Relaxed point defects in Mg4CdSe5 (P3m1)

Each is one defect in a periodic cell, named by the atoms that it adds and removes. Nearby atoms may have rearranged, and its site needn't be the most stable one. Unless it was free, the lattice is the bulk crystal's, which may come from another functional.

Li in place of one Cd atom (Cd7LiMg32Se40, charge +1), loosely relaxed in r2SCAN+rVV10:
80
Lattice="8.4631 0 0 4.2316 7.3293 0 0 0 34.205" pbc="T T T"
Mg 4.252 0.258 0.034
Mg 10.666 3.959 0.018
Se 4.254 2.678 0.847
Se 8.467 2.809 0.757
Se 6.395 6.364 0.848
Se 10.57 6.372 0.883
Mg 8.48 0.309 1.159
Mg 4.224 2.624 3.412
Mg 8.451 2.823 3.369
Mg 6.425 6.271 3.432
Mg 10.506 6.28 3.458
Se 8.462 0.262 3.98
Se 6.305 3.86 4.22
Se 10.593 3.853 4.231
Se 4.22 0.207 4.265
Mg 8.485 0.169 6.693
Mg 4.249 0.158 6.844
Mg 6.357 3.812 6.805
Mg 10.604 3.808 6.814
Se 8.482 2.581 7.525
Se 6.342 6.271 7.522
Se 10.633 6.272 7.519
Se 4.256 2.601 7.585
Mg 8.455 2.479 10.121
Mg 6.326 6.156 10.116
Mg 10.591 6.162 10.114
Mg 4.226 2.495 10.163
Se 4.221 0.025 10.879
Se 8.454 0.04 10.92
Se 6.345 3.707 10.906
Se 10.556 3.711 10.896
Mg 2.122 3.648 13.477
Mg 6.367 3.645 13.486
Mg 4.246 7.302 13.495
Mg 8.475 7.301 13.46
Se 4.246 2.419 14.253
Se 8.483 2.418 14.28
Se 6.371 6.087 14.285
Se 10.591 6.089 14.281
Mg 4.212 2.296 16.818
Mg 8.45 2.286 16.842
Mg 6.338 5.964 16.85
Mg 10.554 5.967 16.847
Se 2.095 3.508 17.644
Se 6.325 3.501 17.637
Se 4.209 7.165 17.665
Se 8.44 7.188 17.672
Mg 6.358 3.444 20.187
Mg 2.123 3.455 20.195
Mg 4.244 7.093 20.226
Mg 8.474 7.134 20.234
Se 8.479 2.223 21.007
Se 4.243 2.26 21.049
Se 6.376 5.874 21.017
Se 10.584 5.885 21.029
Cd 8.41 2.095 23.619
Cd 6.342 5.701 23.64
Cd 4.187 2.172 23.673
Cd 10.489 5.715 23.654
Se 4.206 6.957 24.54
Se 8.424 7.046 24.594
Se 2.043 3.306 24.752
Se 6.36 3.304 24.761
Mg 4.25 6.749 27.029
Mg 8.472 7.069 27.114
Mg 2.193 3.313 27.303
Mg 6.349 3.308 27.33
Se 6.427 5.786 27.94
Se 10.535 5.785 27.939
Se 8.516 1.827 28.08
Se 4.263 2.127 28.136
Se 8.45 0.975 30.333
Cd 6.286 6.44 30.518
Cd 10.6 6.466 30.492
Cd 4.171 2.64 30.781
Li 8.479 3.358 31.22
Se 6.216 4.072 31.611
Se 4.24 0.17 31.667
Se 10.707 4.137 31.684
Mg 6.274 3.961 34.158

Li in place of one Cd atom (Cd17LiMg72Se90, charge -1), relaxed in r2SCAN+rVV10:
180
Lattice="12.6947 0 0 6.3473 10.9939 0 0 0 34.205" pbc="T T T"
Se 4.232 2.437 0.76
Se 8.459 2.438 0.76
Se 12.694 2.441 0.763
Se 6.345 6.104 0.756
Se 10.576 6.107 0.758
Se 14.809 6.109 0.759
Se 8.462 9.766 0.758
Se 12.692 9.769 0.754
Se 16.923 9.769 0.759
Mg 4.231 2.441 3.326
Mg 8.462 2.441 3.326
Mg 12.694 2.441 3.329
Mg 6.347 6.107 3.323
Mg 10.578 6.108 3.324
Mg 14.81 6.107 3.325
Mg 8.462 9.77 3.324
Mg 12.694 9.771 3.321
Mg 16.924 9.771 3.325
Se 2.115 3.664 4.145
Se 6.346 3.663 4.143
Se 10.577 3.664 4.144
Se 4.231 7.327 4.143
Se 8.462 7.327 4.143
Se 12.693 7.328 4.144
Se 6.346 10.991 4.145
Se 10.578 10.99 4.142
Se 14.807 10.991 4.144
Mg 2.114 3.663 6.716
Mg 6.346 3.662 6.714
Mg 10.577 3.662 6.715
Mg 4.229 7.326 6.714
Mg 8.461 7.326 6.714
Mg 12.693 7.326 6.714
Mg 6.345 10.991 6.715
Mg 10.576 10.991 6.713
Mg 14.808 10.991 6.715
Se 4.231 2.441 7.525
Se 8.462 2.441 7.525
Se 12.693 2.441 7.526
Se 6.346 6.106 7.523
Se 10.578 6.106 7.526
Se 14.809 6.106 7.527
Se 8.461 9.77 7.524
Se 12.693 9.77 7.523
Se 16.924 9.77 7.526
Mg 4.227 2.439 10.1
Mg 8.46 2.439 10.101
Mg 12.692 2.44 10.102
Mg 6.344 6.103 10.097
Mg 10.576 6.102 10.101
Mg 14.808 6.104 10.102
Mg 8.459 9.769 10.1
Mg 12.691 9.768 10.097
Mg 16.924 9.77 10.101
Se 6.343 3.66 10.898
Se 10.575 3.659 10.904
Se 14.806 3.661 10.903
Se 4.229 7.325 10.899
Se 8.458 7.324 10.899
Se 12.69 7.325 10.9
Se 6.344 10.991 10.904
Se 10.575 10.988 10.899
Se 14.806 10.989 10.9
Mg 6.343 3.658 13.478
Mg 10.576 3.657 13.487
Mg 14.804 3.658 13.486
Mg 8.457 7.322 13.479
Mg 12.689 7.324 13.48
Mg 16.921 7.324 13.479
Mg 10.573 10.986 13.479
Mg 14.804 10.987 13.48
Mg 19.037 10.991 13.486
Se 4.229 2.436 14.271
Se 8.457 2.436 14.273
Se 12.691 2.439 14.281
Se 6.341 6.101 14.271
Se 10.575 6.104 14.272
Se 14.806 6.105 14.271
Se 8.459 9.765 14.272
Se 12.69 9.766 14.276
Se 16.919 9.767 14.271
Mg 4.225 2.435 16.857
Mg 8.457 2.434 16.859
Mg 12.69 2.436 16.878
Mg 6.34 6.098 16.856
Mg 10.572 6.098 16.858
Mg 14.804 6.1 16.857
Mg 8.453 9.763 16.859
Mg 12.686 9.763 16.862
Mg 16.918 9.764 16.858
Se 2.116 3.66 17.641
Se 6.34 3.655 17.645
Se 10.566 3.658 17.64
Se 8.454 7.317 17.644
Se 12.687 7.319 17.648
Se 16.919 7.32 17.645
Se 10.57 10.985 17.645
Se 14.801 10.984 17.648
Se 19.031 10.979 17.638
Mg 12.683 0.037 20.235
Mg 6.34 3.649 20.232
Mg 10.612 3.629 20.237
Mg 14.766 3.632 20.236
Mg 8.459 7.315 20.232
Mg 12.685 7.301 20.238
Mg 16.914 7.321 20.232
Mg 10.557 10.989 20.235
Mg 14.814 10.99 20.238
Se 4.223 2.438 20.999
Se 8.459 2.439 21.001
Se 12.69 2.434 21.036
Se 6.339 6.097 20.999
Se 10.567 6.087 21.003
Se 14.809 6.092 21.001
Se 8.444 9.759 20.995
Se 12.686 9.76 20.972
Se 16.926 9.761 21.001
Li 12.7 2.439 23.566
Cd 12.669 9.74 23.625
Cd 4.153 2.457 23.669
Cd 8.515 2.453 23.672
Cd 10.555 5.99 23.677
Cd 14.801 6.019 23.671
Cd 6.331 6.087 23.665
Cd 8.368 9.799 23.663
Cd 16.976 9.805 23.673
Se 12.673 0.137 24.565
Se 6.338 3.632 24.588
Se 10.685 3.556 24.569
Se 14.692 3.586 24.562
Se 8.462 7.323 24.579
Se 12.675 7.3 24.581
Se 16.904 7.329 24.589
Se 10.558 10.973 24.58
Se 14.788 10.97 24.583
Mg 12.687 0.008 27.097
Mg 6.343 3.649 27.148
Mg 10.588 3.643 27.101
Mg 14.799 3.65 27.096
Mg 8.458 7.319 27.136
Mg 12.687 7.314 27.14
Mg 16.919 7.325 27.148
Mg 10.565 10.982 27.141
Mg 14.803 10.984 27.142
Se 4.222 2.435 27.946
Se 8.467 2.437 27.946
Se 6.343 6.097 27.944
Se 10.57 6.087 27.939
Se 14.806 6.093 27.945
Se 8.444 9.763 27.94
Se 12.685 9.761 27.946
Se 16.929 9.771 27.945
Se 12.694 2.435 27.977
Cd 4.216 2.43 30.584
Cd 8.456 2.431 30.583
Cd 12.687 2.432 30.601
Cd 6.335 6.092 30.585
Cd 10.566 6.087 30.577
Cd 14.801 6.092 30.582
Cd 8.442 9.756 30.577
Cd 12.678 9.755 30.586
Cd 16.917 9.765 30.582
Se 2.113 3.659 31.593
Se 6.34 3.652 31.577
Se 10.568 3.655 31.59
Se 8.456 7.316 31.574
Se 12.684 7.314 31.575
Se 16.919 7.322 31.576
Se 6.339 10.981 31.59
Se 10.563 10.98 31.575
Se 14.799 10.982 31.576
Mg 6.345 3.66 34.141
Mg 4.229 7.327 34.139
Mg 8.46 7.325 34.135
Mg 12.691 7.324 34.138
Mg 6.345 10.989 34.149
Mg 10.574 10.988 34.137
Mg 14.807 10.989 34.138
Mg 2.116 3.662 34.152
Mg 10.575 3.661 34.151

Li in place of one Cd atom (Cd17LiMg72Se90, atomic moments summing to 0.7 μB), relaxed in r2SCAN+rVV10:
180
Lattice="12.6947 0 0 6.3473 10.9939 0 0 0 34.205" pbc="T T T"
Mg 0.005 0.003 -0.002
Mg 2.122 3.667 -0.001
Mg 10.585 3.667 0.001
Se 4.237 2.445 0.792
Se 8.468 2.445 0.792
Se 12.701 2.446 0.794
Se 6.353 6.111 0.79
Se 10.584 6.111 0.791
Se 14.816 6.112 0.791
Se 8.468 9.774 0.792
Se 12.7 9.776 0.789
Se 16.931 9.777 0.792
Mg 4.224 2.434 3.365
Mg 8.455 2.434 3.365
Mg 12.687 2.434 3.365
Mg 6.34 6.099 3.364
Mg 10.571 6.099 3.364
Mg 14.802 6.099 3.364
Mg 8.455 9.764 3.365
Mg 12.686 9.764 3.362
Mg 16.917 9.764 3.365
Se 6.339 3.656 4.167
Se 10.571 3.656 4.167
Se 14.803 3.656 4.168
Se 8.455 7.32 4.168
Se 12.686 7.321 4.167
Se 16.918 7.32 4.167
Se 10.571 10.985 4.168
Se 14.801 10.985 4.168
Se 19.033 10.984 4.168
Mg 0.005 0.004 6.741
Mg 4.236 0.003 6.741
Mg 8.468 0.003 6.741
Mg 2.12 3.668 6.741
Mg 6.352 3.668 6.741
Mg 10.584 3.668 6.741
Mg 4.236 7.333 6.741
Mg 8.468 7.332 6.741
Mg 12.699 7.332 6.741
Se 4.236 2.447 7.544
Se 8.468 2.447 7.544
Se 12.7 2.447 7.544
Se 6.352 6.111 7.543
Se 10.583 6.111 7.545
Se 14.815 6.112 7.545
Se 8.468 9.776 7.544
Se 12.7 9.776 7.544
Se 16.932 9.776 7.544
Mg 4.222 2.435 10.118
Mg 8.456 2.435 10.118
Mg 12.687 2.435 10.117
Mg 6.339 6.099 10.116
Mg 10.571 6.098 10.118
Mg 14.803 6.098 10.118
Mg 8.454 9.765 10.117
Mg 12.687 9.764 10.116
Mg 16.92 9.766 10.117
Se 6.339 3.656 10.918
Se 10.572 3.655 10.922
Se 14.801 3.655 10.923
Se 8.455 7.321 10.917
Se 12.686 7.32 10.918
Se 16.918 7.322 10.917
Se 10.57 10.985 10.917
Se 14.802 10.985 10.918
Se 19.034 10.987 10.923
Mg 0.004 0.006 13.497
Mg 4.233 0 13.49
Mg 8.466 0.001 13.492
Mg 2.117 3.664 13.497
Mg 6.351 3.665 13.491
Mg 10.587 3.664 13.496
Mg 4.235 7.332 13.49
Mg 8.467 7.331 13.49
Mg 12.697 7.331 13.491
Se 4.236 2.442 14.292
Se 8.468 2.444 14.29
Se 12.7 2.445 14.303
Se 6.351 6.109 14.291
Se 10.582 6.11 14.292
Se 14.814 6.111 14.289
Se 8.466 9.773 14.295
Se 12.696 9.774 14.295
Se 16.931 9.775 14.292
Mg 4.218 2.427 16.867
Mg 8.457 2.43 16.865
Mg 12.687 2.432 16.886
Mg 6.336 6.094 16.865
Mg 10.567 6.091 16.867
Mg 14.8 6.096 16.863
Mg 8.446 9.759 16.87
Mg 12.677 9.757 16.87
Mg 16.918 9.765 16.868
Se 6.337 3.648 17.665
Se 2.112 3.657 17.665
Se 10.566 3.653 17.669
Se 8.451 7.314 17.672
Se 12.682 7.312 17.674
Se 16.916 7.319 17.666
Se 10.561 10.977 17.678
Se 14.795 10.979 17.67
Se 19.03 10.979 17.673
Mg 8.466 0.001 20.246
Mg 14.778 3.644 20.246
Mg 6.35 3.651 20.238
Mg 8.465 7.326 20.248
Mg 12.694 7.315 20.25
Mg 16.928 7.335 20.24
Mg 12.699 0.054 20.257
Mg 10.632 3.64 20.251
Mg 10.56 10.984 20.256
Se 4.23 2.437 21.036
Se 8.473 2.446 21.033
Se 6.344 6.097 21.036
Se 10.576 6.099 21.043
Se 14.818 6.105 21.037
Se 12.691 9.767 21.029
Se 16.932 9.776 21.035
Se 12.709 2.45 21.076
Se 8.448 9.762 21.052
Li 12.672 2.419 23.562
Cd 4.129 2.394 23.679
Cd 8.493 2.425 23.68
Cd 6.292 6.044 23.676
Cd 10.537 5.968 23.692
Cd 14.77 6.018 23.681
Cd 8.306 9.738 23.707
Cd 12.629 9.718 23.662
Cd 16.937 9.787 23.683
Se 12.647 0.13 24.622
Se 10.672 3.542 24.625
Se 6.315 3.599 24.64
Se 14.71 3.592 24.638
Se 8.437 7.276 24.645
Se 12.658 7.283 24.647
Se 16.893 7.317 24.641
Se 10.517 10.936 24.644
Se 14.767 10.957 24.643
Mg 12.692 0.012 27.164
Mg 2.121 3.664 27.188
Mg 6.349 3.651 27.217
Mg 10.593 3.656 27.166
Mg 4.235 7.332 27.217
Mg 8.461 7.317 27.221
Mg 12.695 7.32 27.219
Mg 10.569 10.983 27.215
Mg 14.807 10.991 27.215
Se 4.232 2.433 28.004
Se 8.475 2.443 27.999
Se 12.705 2.445 28.013
Se 6.344 6.095 28.008
Se 10.58 6.096 28.001
Se 14.817 6.107 28.005
Se 8.449 9.765 27.995
Se 12.691 9.766 28.003
Se 16.931 9.778 27.997
Cd 4.204 2.415 30.65
Cd 8.447 2.42 30.645
Cd 12.672 2.42 30.644
Cd 10.555 6.074 30.648
Cd 8.429 9.749 30.641
Cd 16.907 9.754 30.642
Cd 6.32 6.08 30.658
Cd 14.787 6.081 30.652
Cd 12.667 9.746 30.65
Se 6.33 3.637 31.627
Se 10.563 3.641 31.636
Se 14.793 3.644 31.633
Se 8.446 7.309 31.623
Se 12.674 7.306 31.627
Se 16.906 7.315 31.627
Se 10.553 10.969 31.625
Se 14.791 10.973 31.622
Se 19.022 10.977 31.632
Mg 4.235 0.002 34.199
Mg 8.468 0.003 34.197
Mg 6.353 3.666 34.201
Mg 4.237 7.334 34.201
Mg 8.468 7.333 34.197
Mg 12.699 7.332 34.2
